Relaxed surfaces of CoMnAl5 (Cmcm)

Miller indices refer to the conventional cell with roughly a = 7.6 Å, b = 13.2 Å, c = 7.7 Å. A slab's termination, or an adsorbate's site, needn't be the most stable one. Unless it was free, the lattice is the bulk crystal's, which may come from another functional.

A (041) slab (160 Al, 32 Co and 32 Mn atoms, net moment 3.2 μB), relaxed in r2SCAN:
224
Lattice="15.298 0 0 3.8197 16.9728 0 0 0 26.6946" pbc="T T F"
Al 11.468 13.631 7.22
Al 2.196 0.117 7.311
Al 5.422 0.144 7.303
Al 9.864 0.14 7.312
Al 13.095 0.116 7.308
Al 3.816 5.468 7.78
Al 11.466 5.466 7.78
Al 5.45 2.946 7.95
Al 2.184 2.931 7.958
Al 9.838 2.945 7.952
Al 13.102 2.93 7.958
Al 15.291 1.346 8.124
Al 7.644 1.352 8.106
Co 11.468 15.947 8.119
Al 6.108 14.377 8.173
Al 9.16 14.364 8.199
Al 13.775 14.362 8.211
Al 16.829 14.386 8.171
Co 3.819 15.976 8.154
Al 3.813 9.813 8.494
Al 11.468 9.828 8.495
Al 7.646 11.971 8.556
Al 15.283 11.968 8.573
Co 7.65 16.078 8.622
Co 15.281 16.079 8.628
Mn 2.511 7.625 8.688
Mn 5.125 7.627 8.671
Mn 10.166 7.634 8.692
Mn 12.769 7.627 8.675
Mn 5.156 11.998 8.698
Mn 10.142 11.998 8.717
Mn 12.787 12.001 8.728
Mn 17.773 12.003 8.708
Co 7.644 3.448 9.065
Co 15.291 3.443 9.075
Al 7.646 7.735 9.139
Al 15.293 7.73 9.138
Al 1.505 5.23 9.214
Al 6.127 5.23 9.218
Al 9.153 5.237 9.21
Al 13.778 5.227 9.218
Al 3.813 1.222 9.581
Al 11.472 1.22 9.586
Co 3.813 3.728 9.704
Co 11.469 3.725 9.71
Al 3.818 14.077 9.652
Al 11.465 14.104 9.8
Al 5.363 16.494 9.824
Al 9.919 16.509 9.807
Al 13.004 16.512 9.815
Al 17.573 16.499 9.82
Al 6.11 9.843 9.972
Al 13.749 9.848 9.962
Al 16.824 9.842 9.966
Al 9.186 9.851 9.958
Al 3.819 6.134 10.338
Al 11.47 6.134 10.34
Al 13.748 2.448 10.528
Al 1.544 2.458 10.525
Al 6.091 2.46 10.516
Al 9.195 2.456 10.516
Al 7.636 15.258 10.791
Al 15.288 15.262 10.796
Al 3.823 11.066 10.924
Al 11.468 11.087 10.931
Al 6.133 12.795 10.877
Al 9.155 12.795 10.886
Al 13.776 12.796 10.889
Al 16.792 12.794 10.889
Co 3.821 8.553 10.977
Co 11.471 8.555 10.978
Al 6.103 7.051 11.357
Al 9.188 7.055 11.354
Al 13.749 7.051 11.361
Al 16.833 7.052 11.355
Al 7.645 4.544 11.481
Al 15.292 4.543 11.491
Co 7.646 8.824 11.548
Co 15.29 8.822 11.543
Mn 2.46 0.447 11.905
Mn 5.17 0.442 11.888
Mn 10.107 0.446 11.896
Mn 12.822 0.441 11.889
Al 3.817 2.563 11.879
Al 11.472 2.558 11.889
Mn 2.454 4.684 11.885
Mn 5.183 4.682 11.873
Mn 10.108 4.685 11.881
Mn 12.832 4.679 11.88
Co 3.807 13.217 11.876
Co 11.464 13.224 11.965
Al 7.64 0.614 12.231
Al 15.29 0.602 12.23
Al 5.359 14.981 12.3
Al 9.91 14.992 12.302
Al 13.016 14.996 12.302
Al 17.57 14.991 12.301
Al 7.63 10.949 12.534
Al 15.287 10.942 12.541
Al 2.275 9.319 12.647
Al 9.922 9.327 12.645
Co 7.639 13.505 12.643
Al 5.358 9.321 12.657
Al 13.01 9.324 12.657
Co 15.288 13.512 12.657
Al 3.824 6.815 12.901
Al 11.47 6.822 12.901
Al 13.757 2.646 13.289
Al 1.53 2.656 13.284
Al 6.095 2.667 13.265
Al 9.196 2.667 13.272
Al 7.635 15.911 13.345
Al 15.293 15.927 13.349
Al 5.351 12.219 13.406
Al 9.912 12.198 13.423
Al 13.014 12.198 13.43
Al 17.578 12.209 13.411
Al 7.638 8.043 13.794
Al 15.284 8.05 13.794
Co 3.821 1.353 14.038
Al 1.536 5.546 14.047
Al 6.099 5.541 14.038
Al 9.186 5.538 14.05
Al 13.751 5.544 14.037
Co 11.47 1.36 14.052
Al 3.821 3.923 14.154
Al 11.479 3.916 14.16
Al 5.358 16.847 14.394
Al 9.912 16.842 14.393
Al 13.018 16.846 14.393
Al 17.569 16.857 14.395
Al 3.819 14.263 14.465
Al 11.468 14.251 14.464
Co 7.644 1.642 14.73
Co 15.301 1.648 14.819
Mn 6.276 10.186 14.815
Mn 9 10.18 14.814
Mn 13.925 10.183 14.821
Mn 16.654 10.181 14.81
Al 7.636 12.307 14.806
Al 15.292 12.302 14.815
Mn 6.286 14.424 14.806
Mn 9.001 14.419 14.798
Mn 13.939 14.423 14.807
Mn 16.648 14.418 14.79
Co 11.462 6.041 15.146
Co 3.818 6.043 15.152
Al 3.816 10.322 15.204
Al 11.463 10.321 15.213
Al 2.275 7.813 15.34
Al 5.359 7.815 15.334
Al 9.921 7.81 15.34
Al 13.005 7.814 15.338
Co 7.637 6.311 15.717
Co 15.287 6.312 15.718
Al 2.316 2.071 15.805
Al 5.332 2.069 15.805
Al 9.953 2.071 15.808
Al 12.975 2.071 15.817
Al 7.64 3.778 15.764
Al 15.286 3.799 15.77
Al 7.64 16.576 15.899
Al 15.292 16.58 15.904
Al 5.36 12.417 16.166
Al 9.913 12.409 16.178
Al 13.017 12.405 16.178
Al 17.564 12.407 16.169
Al 7.639 8.732 16.354
Al 15.289 8.731 16.357
Al 2.284 5.024 16.728
Al 5.359 5.017 16.733
Al 9.922 5.014 16.737
Al 12.998 5.022 16.723
Al 7.644 0.761 16.894
Al 5.355 15.339 16.875
Al 9.924 15.326 16.88
Al 13.009 15.329 16.888
Al 17.565 15.344 16.871
Al 15.29 0.788 17.043
Co 7.64 11.14 16.985
Co 15.295 11.137 16.991
Al 7.636 13.645 17.109
Al 15.295 13.643 17.114
Al 2.305 9.635 17.48
Al 5.331 9.638 17.477
Al 9.955 9.628 17.485
Al 12.981 9.635 17.476
Al 3.815 7.135 17.557
Al 11.462 7.13 17.555
Co 3.817 11.422 17.62
Co 11.464 11.417 17.63
Mn 1.336 2.862 17.987
Mn 6.321 2.864 17.967
Mn 8.966 2.867 17.978
Mn 13.953 2.867 17.997
Mn 6.339 7.238 18.019
Mn 8.943 7.231 18.003
Mn 13.983 7.238 18.024
Mn 16.597 7.24 18.006
Al 3.826 2.897 18.122
Al 11.463 2.894 18.139
Co 7.647 15.759 18.067
Co 15.278 15.76 18.072
Al 7.64 5.037 18.199
Al 15.296 5.052 18.2
Al 2.279 0.48 18.523
Al 5.334 0.503 18.484
Al 9.948 0.501 18.496
Al 13 0.488 18.522
Co 3.811 15.862 18.54
Al 3.817 13.519 18.571
Al 11.464 13.513 18.589
Co 11.46 15.891 18.576
Al 6.006 11.935 18.737
Al 9.27 11.92 18.742
Al 13.659 11.919 18.745
Al 16.924 11.934 18.737
Al 7.642 9.399 18.915
Al 15.292 9.397 18.915
Al 6.014 14.75 19.386
Al 9.244 14.725 19.382
Al 13.686 14.721 19.391
Al 16.912 14.748 19.384
Al 7.64 1.234 19.474

A (332) slab (120 Al, 24 Co and 24 Mn atoms, net moment 3.7 μB), relaxed in r2SCAN:
168
Lattice="7.609 0 0 -0.0707 26.9404 0 0 0 25.9113" pbc="T T F"
Al 2.506 2.465 7.229
Co 3.885 0.635 7.328
Al 5.258 2.52 7.267
Al 0.009 11.004 7.582
Al 3.913 4.823 7.748
Al 1.403 16.408 7.705
Al 6.063 16.494 7.706
Mn 3.719 22.724 7.691
Mn 1.324 4.604 7.855
Al 7.585 6.746 7.883
Al 3.787 25.32 7.895
Al 1.658 13.671 7.961
Al 5.909 13.714 8.003
Al 3.765 20.204 8.031
Co 6.288 4.552 8.137
Al 1.603 0.029 8.165
Al 6.024 26.92 8.234
Mn 6.294 8.91 8.33
Al 3.763 15.284 8.412
Al 0.032 2.437 8.559
Co 1.219 8.902 8.606
Mn 3.727 17.754 8.571
Al 3.727 8.816 8.689
Al 6.115 23.908 8.659
Al 1.412 23.956 8.652
Al 2.295 11.197 9.037
Al 5.271 11.253 9.01
Al 1.483 19.306 9.014
Al 6.098 19.313 8.971
Co 3.765 13.07 9.094
Co -0.03 17.519 9.152
Al 2.284 6.619 9.297
Al 5.324 6.577 9.319
Al 3.854 1.062 9.537
Al 0.026 21.692 9.467
Mn 0.016 12.725 9.651
Mn 5.181 21.593 9.712
Co 2.376 21.586 9.769
Al 2.32 3.556 9.931
Al 5.377 3.571 9.962
Al -0.027 15.305 9.95
Al 3.779 23.696 10.041
Al 7.555 10.288 10.139
Al 0.012 5.215 10.173
Al 2.192 16.88 10.34
Al 5.314 16.917 10.317
Mn 2.429 25.791 10.319
Co 5.147 25.793 10.339
Mn 7.586 7.769 10.43
Al -0.058 25.596 10.537
Al 3.775 19.427 10.594
Al 2.269 13.939 10.689
Al 5.293 13.913 10.68
Co 0.047 2.982 10.922
Al 6.14 1.148 11.018
Al 1.561 1.171 11.022
Co 3.817 7.422 11.009
Al 2.275 9.225 10.99
Al 5.294 9.257 11.015
Al 3.833 11.716 11.365
Al -0.012 17.961 11.448
Al 1.494 23.421 11.372
Al 6.052 23.449 11.394
Mn 3.877 2.61 11.624
Al 3.857 5.216 11.846
Mn 1.388 11.546 11.755
Co 6.185 11.544 11.794
Al 1.553 20.488 11.78
Al 6.05 20.47 11.803
Al 3.843 0.151 11.996
Al -0.02 13.631 12.005
Al 1.573 6.778 12.102
Al 3.767 22.038 12.099
Al 6.057 6.779 12.151
Co 1.391 15.727 12.305
Mn 6.213 15.732 12.309
Mn 3.738 24.604 12.398
Al 1.562 3.809 12.551
Al 6.149 3.839 12.568
Al -0.011 9.316 12.584
Al 3.763 15.553 12.625
Co 3.782 19.853 12.935
Al 1.489 26.088 12.892
Al 6.071 26.061 12.864
Al 2.28 18.046 13.02
Al 5.307 18.073 13.047
Co -0.013 24.281 12.976
Al 0.077 1.641 13.286
Al 3.85 7.878 13.327
Al 5.3 13.354 13.343
Al 2.277 13.385 13.36
Mn 0.031 19.531 13.513
Co 2.448 1.467 13.607
Mn 5.236 1.461 13.603
Al 2.266 10.416 13.809
Al 5.392 10.414 13.76
Al 0.002 22.096 13.812
Al 3.86 3.562 13.906
Al -0.003 17.043 13.916
Co 5.264 5.649 14.117
Al -0.017 11.977 14.065
Al 2.217 23.646 14.131
Al 5.328 23.664 14.109
Mn 2.452 5.648 14.156
Mn -0.037 14.584 14.288
Al 0.007 5.477 14.546
Al 2.275 20.713 14.54
Al 5.326 20.685 14.517
Al 3.781 26.173 14.463
Al 6.155 7.937 14.896
Al 1.565 7.969 14.921
Co 0.023 9.772 14.902
Al 2.279 16.023 14.889
Al 5.309 16.046 14.893
Co 3.793 14.211 14.989
Al 1.571 3.254 15.222
Al 6.156 3.281 15.231
Al -0.006 24.707 15.317
Al 3.827 18.539 15.374
Mn 3.863 9.424 15.481
Al 1.648 0.314 15.571
Al 6.134 0.277 15.594
Mn 1.34 18.343 15.592
Co 6.231 18.341 15.572
Al 3.828 11.979 15.738
Al 3.894 6.905 15.772
Al 6.071 13.623 15.949
Al -0.009 20.439 15.87
Al 3.867 1.889 15.961
Al 1.52 13.637 15.981
Co 1.393 22.549 16.143
Mn 6.197 22.541 16.199
Mn 3.824 4.469 16.26
Al -0.014 16.132 16.374
Al 3.743 22.443 16.444
Al 1.556 10.575 16.615
Al 6.124 10.617 16.592
Co 0.075 4.124 16.817
Co 3.799 26.615 16.759
Al 6.177 5.941 16.902
Al 1.545 5.997 16.875
Al 2.286 24.828 16.897
Al 5.28 24.822 16.94
Al 0.113 8.377 17.222
Co 2.621 8.292 17.305
Al 2.357 20.178 17.259
Al 5.263 20.227 17.252
Mn 0.042 26.381 17.34
Al 3.808 14.757 17.352
Al 0.077 1.91 17.499
Mn 5.155 8.284 17.581
Al 2.237 17.165 17.746
Al 5.354 17.214 17.678
Co 5.161 12.642 17.775
Al 5.54 3.48 17.909
Al 0.004 23.93 17.881
Al 2.182 3.523 17.95
Al 3.864 10.448 18.029
Al -0.018 18.814 18.016
Mn 2.516 12.589 18.057
Al 5.386 0.7 18.205
Al 2.437 0.785 18.206
Al 7.536 12.37 18.163
Mn 0.05 21.41 18.221
Al 3.83 6.189 18.329
Al 6.191 14.674 18.644
Co 7.564 16.559 18.584
Al 1.334 14.728 18.682

A (114) slab (120 Al, 24 Co and 24 Mn atoms, net moment 9.2 μB), relaxed in r2SCAN:
168
Lattice="7.609 0 0 -0.1415 27.5934 0 0 0 28.0293" pbc="T T F"
Al 0.042 17.172 7.545
Mn 3.771 20.244 7.838
Co -0.092 19.492 7.994
Al 5.26 18.211 8.243
Al 2.216 18.303 8.436
Al 5.405 13.848 8.516
Al 1.917 14.097 8.487
Al 7.364 26.75 8.738
Al 3.678 22.395 9.14
Al 3.715 8.545 9.184
Al 3.698 15.946 9.193
Mn 6.199 16.098 9.217
Al 1.376 20.927 9.223
Al 6.047 20.903 9.242
Mn 1.368 1.088 9.316
Al 3.905 1.118 9.349
Al 3.867 11.104 9.287
Co 1.3 16.216 9.34
Al 1.484 23.676 9.553
Al 5.903 23.757 9.551
Co 6.216 0.913 9.768
Co 3.625 13.316 9.887
Mn 7.506 13.979 9.856
Al 2.167 26.302 9.964
Al -0.087 18.356 10.082
Al 5.134 26.337 10.087
Al 1.399 12.026 10.207
Al 1.587 7.499 10.322
Al 5.89 7.733 10.256
Al 5.233 3.242 10.371
Al 2.456 3.38 10.356
Al 6.112 11.994 10.38
Co -0.085 25.094 10.422
Al 3.656 19.986 10.476
Mn 3.699 24.386 10.661
Al 0.164 4.878 10.967
Mn 2.424 9.87 11.003
Al 0.041 2.306 11.082
Al 7.539 9.628 11.106
Co 5.115 9.941 11.122
Al 5.224 14.585 11.234
Al 2.193 14.639 11.251
Al 7.509 16.001 11.347
Al 5.244 17.341 11.319
Al 2.203 17.385 11.292
Al -0.097 22.436 11.318
Co 2.278 22.097 11.414
Mn 5.044 22.092 11.368
Al -0.139 27.216 11.467
Mn 3.771 7.657 11.656
Co 7.475 7.03 11.759
Al 2.292 1.144 11.931
Al 5.356 1.085 11.975
Al 3.764 12.09 11.959
Al 5.291 5.718 12.06
Al 1.463 19.95 12.069
Al 5.977 19.899 12.074
Al 2.382 5.697 12.231
Al 1.42 24.592 12.2
Al 5.988 24.604 12.213
Al 7.512 13.625 12.419
Co 3.728 18.705 12.478
Mn -0.037 18.088 12.681
Al 3.718 26.068 12.681
Mn 6.28 3.555 12.782
Al 3.811 3.18 12.863
Co 1.431 3.565 12.855
Al 3.696 23.455 13.019
Al 1.461 8.265 13.075
Al 6.034 8.327 13.104
Al 3.739 9.692 13.16
Al 1.468 11.024 13.206
Al 6.019 11.068 13.196
Al 3.748 16.158 13.279
Mn 0.01 1.256 13.449
Mn 1.313 15.805 13.392
Co 6.099 15.799 13.405
Al 3.686 20.844 13.398
Co 3.804 0.604 13.659
Al 0.043 5.712 13.723
Al 1.419 22.334 13.801
Al 5.972 22.366 13.826
Al 2.2 13.59 14.036
Al 5.29 13.63 14.002
Al 1.428 27.001 13.993
Al 5.947 26.961 14.027
Al 5.265 18.224 14.203
Al 2.209 18.257 14.229
Al 3.726 7.285 14.306
Co -0.035 12.393 14.371
Mn 3.76 11.741 14.58
Al -0.059 19.746 14.632
Mn 2.315 24.786 14.637
Co 5.138 24.792 14.624
Al 5.359 1.929 14.834
Al 2.301 1.972 14.824
Al -0.12 24.433 14.75
Al 0.03 3.305 14.87
Al 5.344 4.67 14.925
Al 2.308 4.732 14.954
Al -0.068 17.135 15.01
Co 2.338 9.432 15.174
Mn 5.098 9.442 15.247
Al -0.042 9.817 15.167
Al 7.518 14.522 15.349
Mn 3.664 22.502 15.348
Co -0.101 21.885 15.551
Al 3.725 26.965 15.61
Al 1.387 7.3 15.799
Al 2.208 15.998 15.83
Al 5.248 15.986 15.816
Al 6.087 7.279 15.969
Al 2.165 20.64 15.96
Al 5.26 20.691 15.956
Al 0.005 0.906 16.07
Al 1.477 11.853 16.099
Al 6.022 11.912 16.055
Co 3.903 5.967 16.27
Mn -0.001 5.34 16.374
Al 3.767 13.374 16.562
Co 1.35 18.493 16.615
Al 3.724 18.154 16.711
Mn 6.193 18.498 16.662
Al 1.425 23.205 16.738
Al 5.993 23.249 16.71
Al 3.727 24.589 16.683
Al 1.434 25.952 16.778
Al 6.012 26.006 16.795
Co 6.263 3.056 16.907
Al 3.839 3.368 16.924
Al 3.728 10.691 16.948
Mn 1.345 3.127 17.026
Al 3.605 8.119 17.063
Mn -0.071 16.205 17.369
Al 5.266 1.002 17.65
Co 3.713 15.496 17.607
Al -0.029 20.604 17.553
Al 2.182 5.498 17.707
Al 1.313 9.617 17.673
Al 6.145 9.754 17.658
Al 2.37 0.971 17.822
Al 5.488 5.264 17.774
Al 6.102 14.253 17.943
Al 3.714 22.235 17.947
Al 1.461 14.288 18.065
Co 0.002 27.275 18.143
Mn 3.73 26.611 18.173
Co 5.163 12.084 18.262
Al 5.334 16.833 18.479
Al 2.144 16.915 18.477
Al 7.511 1.892 18.743
Mn 2.401 11.909 18.713
Al 7.473 11.879 18.681
Co 2.328 24.374 18.689
Al 0.054 4.452 18.845
Al 2.252 19.664 18.807
Al 5.19 19.687 18.788
Mn 5.037 24.492 18.813
Al -0.07 24.645 18.836
Al -0.05 18.195 18.889
Al 3.873 13.84 19.291
Al 1.711 26.493 19.543
Al 5.831 26.743 19.514
Al 1.411 22.287 19.594
Al 5.976 22.379 19.786
Co 3.719 21.098 20.035
Mn 7.465 20.347 20.191
Al 3.585 23.418 20.484

A (111) slab (120 Al, 24 Co and 24 Mn atoms), relaxed in r2SCAN with the first 66 atoms held:
168
Lattice="10.9128 0 0 5.256 14.2916 0 0 0 29.1889" pbc="T T F"
Mn 9.677 6.062 11.493
Mn 12.305 13.208 11.493
Co 8.661 3.445 11.553
Co 11.289 10.59 11.553
Al 6.982 5.552 11.95
Al 9.61 12.697 11.95
Al 11.039 4.052 12.189
Al 13.667 11.198 12.189
Al 4.183 2.553 12.429
Al 6.811 9.699 12.429
Co 2.505 4.66 12.826
Co 5.133 11.806 12.826
Mn 1.489 2.043 12.886
Mn 4.117 9.188 12.886
Al 3.076 6.97 13.135
Al 5.704 14.116 13.135
Al 5.932 0.263 13.283
Al 7.01 3.159 13.27
Al 8.56 7.409 13.283
Al 9.638 10.305 13.27
Al 9.741 2.126 13.447
Al 12.369 9.272 13.447
Al 11.356 6.346 13.467
Al 13.984 13.492 13.467
Al 9.136 4.76 13.889
Al 11.764 11.905 13.889
Al 3.254 0.492 14.013
Al 4.786 4.742 13.959
Al 5.882 7.638 14.013
Al 7.414 11.888 13.959
Co 6.956 5.559 14.31
Co 9.584 12.705 14.31
Al 2.93 3.021 14.714
Mn 11.463 3.863 14.671
Al 5.558 10.167 14.714
Mn 14.091 11.009 14.671
Mn 5.31 2.179 14.757
Mn 7.938 9.325 14.757
Co 9.817 0.484 15.118
Co 12.445 7.63 15.118
Al 2.606 5.551 15.415
Al 5.234 12.697 15.415
Al 1.074 1.301 15.469
Al 7.637 1.283 15.539
Al 3.702 8.446 15.469
Al 10.265 8.429 15.539
Al 7.031 3.916 15.981
Al 8.045 6.842 15.961
Al 9.659 11.062 15.981
Al 10.673 13.988 15.961
Al 10.84 5.779 16.145
Al 13.468 12.925 16.145
Al 9.763 2.884 16.159
Al 12.391 10.03 16.159
Al 5.412 6.218 16.293
Al 8.04 13.364 16.293
Mn 4.372 4 16.543
Mn 7 11.146 16.543
Co 3.356 1.382 16.602
Co 5.984 8.528 16.602
Al 1.677 3.489 17
Al 4.305 10.635 17
Al 5.734 1.99 17.239
Al 8.362 9.136 17.239
Al 9.79 0.491 17.478
Al 12.418 7.637 17.478
Al 5.52 6.182 6.977
Al 8.148 13.328 6.977
Al 9.304 4.717 7.329
Al 11.932 11.863 7.329
Mn 6.797 4.181 7.701
Mn 9.425 11.327 7.701
Al 5.736 1.855 8.025
Co 7.674 6.631 8.001
Al 8.364 9 8.025
Co 10.302 13.777 8.001
Al 12.448 5.287 8.232
Al 15.076 12.433 8.232
Al 11.272 2.165 8.288
Al 4.13 4.21 8.28
Al 13.9 9.311 8.288
Al 6.758 11.355 8.28
Al 3.072 1.262 8.387
Al 5.7 8.408 8.387
Al 8.564 2.492 8.764
Al 10.097 6.857 8.755
Al 11.192 9.638 8.764
Al 12.725 14.003 8.755
Al 3.567 6.816 9.03
Al 6.195 13.962 9.03
Co 9.672 0.449 9.241
Co 12.3 7.595 9.241
Mn 5.863 5.946 9.597
Mn 8.491 13.091 9.597
Mn 10.629 4.25 9.654
Al 8.259 5.031 9.71
Mn 13.257 11.396 9.654
Al 10.887 12.177 9.71
Co 4.2 2.554 10.051
Co 6.828 9.7 10.051
Al 5.306 0.485 10.365
Al 2.013 3.341 10.422
Al 6.384 3.332 10.378
Al 7.934 7.63 10.365
Al 4.641 10.487 10.422
Al 9.012 10.478 10.378
Al 10.712 1.746 10.926
Al 12.344 5.984 10.945
Al 13.34 8.892 10.926
Al 14.972 13.13 10.945
Al 2.623 0.727 11.086
Al 4.151 4.901 11.089
Al 5.251 7.873 11.086
Al 6.779 12.046 11.089
Al 8.09 1.143 11.168
Al 10.718 8.289 11.168
Co 8.118 2.594 17.864
Mn 9.719 7.118 17.933
Co 10.746 9.74 17.864
Mn 12.347 14.264 17.933
Al 1.704 1.131 18.334
Al 8.684 4.887 18.266
Al 3.251 5.335 18.337
Al 4.332 8.277 18.334
Al 11.312 12.033 18.266
Al 5.879 12.481 18.337
Al 4.432 0.05 18.496
Al 6.064 4.299 18.511
Al 7.06 7.196 18.496
Al 8.692 11.444 18.511
Al 3.855 2.692 19.038
Al 11.454 5.555 19.045
Al 6.483 9.838 19.038
Al 14.082 12.701 19.045
Al 10.423 2.701 19.058
Al 13.051 9.847 19.058
Co 1.7 3.537 19.322
Co 4.328 10.682 19.322
Al 8.538 0.993 19.721
Al 11.166 8.139 19.721
Mn 6.172 1.805 19.764
Mn 8.8 8.951 19.764
Mn 10.928 0.066 19.865
Mn 13.556 7.212 19.865
Co 7.101 5.578 20.207
Co 9.729 12.724 20.207
Al 4.927 6.4 20.461
Al 7.555 13.546 20.461
Al 8.242 3.528 20.677
Al 9.313 6.281 20.688
Al 10.87 10.674 20.677
Al 11.941 13.427 20.688
Al 1.738 1.849 21.049
Al 4.366 8.995 21.049
Al 5.491 3.877 21.147
Al 2.761 4.885 21.057
Al 8.12 11.022 21.147
Al 5.389 12.03 21.057
Al 4.368 0.76 21.209
Al 6.996 7.906 21.209
Al 11.068 4.11 21.408
Co 11.709 6.492 21.358
Al 13.697 11.256 21.408
Co 14.337 13.638 21.358
Mn 10.033 1.692 21.802
Mn 12.661 8.838 21.802
Al 7.447 1.287 22.109
Al 10.075 8.433 22.109

A (110) slab (80 Al, 16 Co and 16 Mn atoms), relaxed in r2SCAN:
112
Lattice="7.8226 0 0 0 15.2179 0 0 0 27.5107" pbc="T T F"
Al 3.997 11.45 7.102
Al 7.737 11.45 7.102
Al 5.867 15.127 7.724
Al 5.867 7.493 7.769
Mn 5.867 2.512 7.895
Mn 5.867 10.003 7.916
Co 5.867 12.737 8.093
Al 0.397 1.367 8.339
Al 3.514 1.367 8.339
Co 5.867 5.188 8.323
Al 0.413 9.055 8.28
Al 3.499 9.055 8.28
Al 0.327 6.107 8.42
Al 3.584 6.107 8.42
Al 0.36 13.701 8.39
Al 3.551 13.701 8.39
Mn 1.956 3.754 8.484
Mn 1.956 11.459 8.635
Co 1.956 7.587 9.303
Co 1.956 15.122 9.356
Al 4.297 3.776 9.649
Al 7.437 3.776 9.649
Al 4.34 11.375 9.753
Al 7.394 11.375 9.753
Al 5.867 1.456 10.262
Al 5.867 6.079 10.343
Al 5.867 9.08 10.283
Al 5.867 13.602 10.279
Al 1.956 2.167 10.548
Al 1.956 5.331 10.587
Al 1.956 9.81 10.577
Al 1.956 12.936 10.68
Al 0.45 7.543 11.141
Al 3.461 7.543 11.141
Al 0.422 15.141 11.142
Al 3.489 15.141 11.142
Co 5.867 3.76 11.442
Co 5.867 11.342 11.567
Mn 5.867 15.11 12.227
Mn 5.867 7.552 12.255
Al 4.355 2.219 12.421
Al 7.379 2.219 12.421
Al 4.307 5.259 12.429
Al 7.427 5.259 12.429
Al 4.328 9.825 12.472
Al 7.406 9.825 12.472
Al 4.305 12.861 12.467
Al 7.429 12.861 12.467
Mn 1.956 1.325 12.939
Co 1.956 6.141 12.922
Mn 1.956 8.92 12.957
Co 1.956 13.731 12.99
Al 1.956 3.772 13.304
Al 1.956 11.364 13.351
Al 0 7.538 13.755
Al 3.911 7.538 13.755
Al 0 15.147 13.755
Al 3.911 15.147 13.755
Al 5.867 3.713 14.159
Al 5.867 11.304 14.207
Co 5.867 1.346 14.52
Mn 5.867 6.157 14.553
Co 5.867 8.935 14.589
Mn 5.867 13.752 14.572
Al 0.394 2.216 15.043
Al 3.517 2.216 15.043
Al 0.417 5.252 15.038
Al 3.495 5.252 15.038
Al 0.395 9.818 15.082
Al 3.516 9.818 15.082
Al 0.443 12.857 15.09
Al 3.468 12.857 15.09
Mn 1.956 7.524 15.255
Mn 1.956 15.185 15.283
Co 1.956 3.734 15.944
Co 1.956 11.317 16.069
Al 4.361 7.534 16.37
Al 7.372 7.534 16.37
Al 4.333 15.153 16.369
Al 7.4 15.153 16.369
Al 5.867 2.14 16.831
Al 5.867 5.266 16.933
Al 5.867 9.746 16.924
Al 5.867 12.909 16.963
Al 1.956 1.475 17.231
Al 1.956 5.996 17.228
Al 1.956 8.998 17.168
Al 1.956 13.621 17.249
Al 0.429 3.701 17.758
Al 3.483 3.701 17.758
Al 0.386 11.3 17.861
Al 3.526 11.3 17.861
Co 5.867 7.489 18.207
Co 5.867 15.173 18.154
Mn 5.867 3.618 18.875
Mn 5.867 11.322 19.027
Al 4.271 1.375 19.121
Al 7.462 1.375 19.121
Al 4.238 8.97 19.091
Al 7.495 8.97 19.091
Al 4.324 6.022 19.231
Al 7.41 6.022 19.231
Co 1.956 9.888 19.187
Al 4.309 13.71 19.172
Al 7.425 13.71 19.172
Co 1.956 2.339 19.418
Mn 1.956 5.073 19.594
Mn 1.956 12.565 19.615
Al 1.956 7.584 19.741
Al 1.956 15.167 19.786
Al 0.085 3.627 20.408
Al 3.826 3.627 20.408
